Relaxed structures: In0.0625Al0.875Ga0.0625As0.6875Sb0.3125/Al0.9375Ga0.0625As on In0.25Al0.75As(001)

Each layer is strained to the substrate's lattice, and an alloy is one quasirandom cell.

Bulk In0.0625Al0.875Ga0.0625As0.6875Sb0.3125, strained in its (001) plane (14 Al, 11 As, 1 Ga, 1 In and 5 Sb atoms), relaxed in r2SCAN+rVV10:
32
Lattice="8.1614 0 0 0 8.1614 0 0 0 11.8202" pbc="T T T"
Al 4.067 0.105 0.835
Al 4.065 3.987 0.829
Al 0.016 4.159 0.849
In 0.011 8.078 0.842
As 2.055 4.063 2.244
As 6.105 4.067 2.247
As 2.149 0.029 2.328
As 6.015 0.024 2.33
Al 2.15 6.11 3.602
Al 2.049 2.061 3.697
Al 6.114 2.06 3.736
Ga 6.001 6.109 3.671
As 0.032 2.044 5.102
As 4.052 2.052 5.136
Sb 0.021 6.124 5.125
As 4.031 6.109 5.134
Al 3.982 4.091 6.529
Al 3.986 8.149 6.53
Al 0.102 0.126 6.621
Al 0.103 3.96 6.619
As 2.069 0.012 8.09
Sb 6.102 0.011 8.094
As 2.076 4.061 8.075
Sb 6.091 4.061 8.072
Al 2.157 2.045 9.515
Al 1.984 6.105 9.492
Al 5.96 2.047 9.707
Al 6.229 6.102 9.681
Sb 0.025 2.122 11.045
As 0.07 6.016 11.06
Sb 4.055 6.128 11.132
As 4.011 2.043 11.154

Bulk Al0.9375Ga0.0625As, strained in its (001) plane (Al0.9375Ga0.0625As), relaxed in r2SCAN+rVV10:
{"group": "P-4m2", "cell": {"a": 8.161, "c": 11.119}, "sites": [["Al", "1a", 0, 0, 0], ["Al", "1b", 0.5, 0.5, 0], ["Al", "1d", 0, 0, 0.5], ["Al", "2g", 0, 0.5, 0], ["Al", "2g", 0, 0.5, 0.4998], ["Al", "8l", 0.2499, 0.2502, 0.25], ["As", "4j", 0, 0.25, 0.375], ["As", "4j", 0, 0.2501, 0.8749], ["As", "4k", 0.2497, 0.5, 0.6253], ["As", "4k", 0.25, 0.5, 0.1249], ["Ga", "1c", 0.5, 0.5, 0.5]]}

A superlattice of the two layers (43 Al, 42 As, 3 Ga, 2 In and 6 Sb atoms), relaxed in r2SCAN:
96
Lattice="8.1614 0 0 0 8.1614 0 0 0 34.4118" pbc="T T T"
Al 4.094 0.021 0.796
Al 4.093 4.059 0.799
Al 8.147 4.076 0.829
In 8.143 8.158 0.831
As 2.056 4.054 2.193
As 2.155 0.023 2.275
As 6.003 0.019 2.336
As 6.101 4.058 2.252
Al 2.131 6.103 3.564
Al 2.072 2.055 3.661
Al 6.091 2.056 3.736
Ga 6.021 6.103 3.669
As 0.04 2.04 5.071
As 4.043 2.049 5.143
Sb 0.031 6.121 5.128
As 4.022 6.106 5.104
Al 3.979 4.097 6.524
Al 3.983 8.138 6.525
Al 0.105 0.131 6.611
Al 0.106 3.948 6.609
As 2.067 0.011 8.086
Sb 6.104 0.009 8.092
As 2.074 4.059 8.072
Sb 6.093 4.059 8.07
Al 2.157 2.044 9.512
Al 1.981 6.104 9.492
Al 5.96 2.046 9.712
Al 6.231 6.101 9.688
Sb 0.03 2.124 11.053
As 0.075 6.019 11.069
Sb 4.048 6.13 11.138
As 4.005 2.042 11.157
Al 4.054 0.109 12.668
Al 4.055 3.985 12.657
Al 0.03 4.163 12.681
In 0.028 8.08 12.68
As 6.013 0.028 14.141
As 2.06 4.066 14.107
As 6.105 4.068 14.052
As 2.156 0.031 14.199
Al 6.12 2.066 15.542
Al 2.177 6.109 15.487
Ga 5.991 6.109 15.471
Al 2.043 2.067 15.58
Sb 8.153 6.125 16.934
As 4.091 2.066 16.971
As 8.152 2.05 16.967
As 4.082 6.106 17.013
Al 4.086 0.021 18.374
Al 4.087 4.069 18.408
Al 8.152 0.098 18.452
Al 8.153 3.995 18.46
As 2.058 0.022 19.808
As 6.099 0.024 19.82
As 2.053 4.066 19.822
As 6.106 4.065 19.835
Al 2.058 2.041 21.233
Al 6.1 2.041 21.241
Al 2.04 6.127 21.195
Al 6.119 6.127 21.202
As 4.078 2.042 22.647
As 8.161 2.04 22.609
As 0.001 6.124 22.595
As 4.078 6.124 22.602
Al 0 4.086 24.002
Al 4.078 4.093 24.018
Al 0 8.159 24.001
Al 4.078 8.152 24.017
As 6.126 0 25.399
As 2.035 4.084 25.407
As 6.125 4.082 25.404
As 2.034 8.159 25.402
Al 2.036 2.037 26.798
Al 6.125 2.037 26.802
Al 2.035 6.125 26.799
Ga 6.125 6.125 26.805
As 0.001 2.037 28.205
As 4.079 2.03 28.188
As 0.004 6.124 28.207
As 4.075 6.13 28.194
Al 4.08 0 29.604
Al 0.001 4.083 29.596
Al 4.08 4.078 29.564
Al 0.001 8.159 29.608
As 2.058 4.084 30.974
As 6.103 4.084 30.963
As 2.04 8.157 31.013
As 6.121 8.157 31.003
Al 2.05 2.057 32.386
Al 6.112 2.057 32.369
Al 2.06 6.103 32.4
Al 6.102 6.103 32.385
As 8.152 2.137 33.738
As 8.154 6.018 33.744
As 4.091 2.042 33.787
As 4.09 6.119 33.827
